Relaxed surfaces of LiRb7Hf22Te48 (P1)

Miller indices refer to the conventional cell with roughly a = 14.0 Å, b = 14.0 Å, c = 15.7 Å, alpha = 94.3°, beta = 81.6°, gamma = 119.9°. A slab's termination, or an adsorbate's site, needn't be the most stable one. Unless it was free, the lattice is the bulk crystal's, which may come from another functional.

A (001) slab (22 Hf, 1 Li, 7 Rb and 48 Te atoms), relaxed in r2SCAN+rVV10 with the first 19 atoms held:
78
Lattice="14.0318 0 0 -7.0128 12.1592 0 0 0 29.6691" pbc="T T F"
Te 1.174 2.042 12.737
Te 1.211 6.176 12.747
Te -2.273 8.032 12.748
Te -5.829 10.127 12.733
Te 1.074 10.122 12.743
Te 4.672 12.153 12.745
Te -2.251 4.012 12.788
Te 4.677 8.202 12.784
Te -2.414 12.108 12.779
Te 8.183 1.911 12.886
Te 4.583 4.11 12.89
Te 8.288 6.141 12.884
Rb 0.034 0 15.464
Rb 5.694 1.854 15.483
Rb 9.536 3.985 15.457
Rb 0.259 4.253 15.507
Rb 5.814 6.289 15.466
Rb -3.467 9.83 15.521
Rb 3.207 10.25 15.494
Hf 0 0.003 8.405
Te 2.463 0.002 9.349
Te 5.788 10.028 9.349
Te 9.296 0.045 9.375
Te 5.774 2.01 9.406
Te -1.226 2.136 9.356
Te 9.414 3.997 9.413
Te 2.411 4.091 9.374
Te -1.136 6.022 9.369
Te 5.873 6.157 9.409
Te 9.357 8.029 9.371
Te 2.381 8.162 9.371
Te -1.227 10.138 9.364
Hf 0.003 8.107 10.949
Hf 6.895 0.08 11.037
Hf 10.522 5.938 11.043
Hf 3.642 6.146 11.043
Hf 0.188 4.099 11.144
Hf -3.556 9.954 11.138
Hf 3.385 10.272 11.142
Hf 10.362 2 11.188
Hf 3.571 2.186 11.183
Li 7.018 4.056 11.18
Hf 7.128 7.981 11.181
Te 8.072 9.92 18.095
Te 1.155 2.044 18.186
Te 8.166 1.959 18.198
Te -2.321 4.022 18.243
Te 4.632 4.035 18.172
Te 8.167 6.006 18.203
Te -2.318 7.997 18.233
Te 4.584 8.076 18.245
Te -2.352 12.082 18.214
Te 4.628 12.143 18.185
Te 1.157 6.106 18.29
Te 1.087 10.073 18.272
Hf -1.076 1.908 19.938
Hf 5.698 1.932 19.926
Hf 9.337 3.987 19.941
Hf 5.823 6.049 19.944
Hf -4.679 8.157 19.923
Hf 5.915 10.153 19.911
Hf 2.315 3.925 19.953
Hf -1.166 6.023 20.016
Hf 2.288 8.093 20.028
Hf -1.329 10.12 19.981
Hf 2.276 12.093 19.957
Te 3.512 2.046 21.6
Te 10.504 1.963 21.581
Te 6.986 4.008 21.572
Te 3.51 6.038 21.621
Te 10.48 6.018 21.603
Te 6.994 8.069 21.596
Te -3.563 10.041 21.603
Te 3.507 10.126 21.62
Te -0.052 12.132 21.629
Te 6.988 12.093 21.56
Te -0.014 3.974 21.656
Te -0.05 8.066 21.678
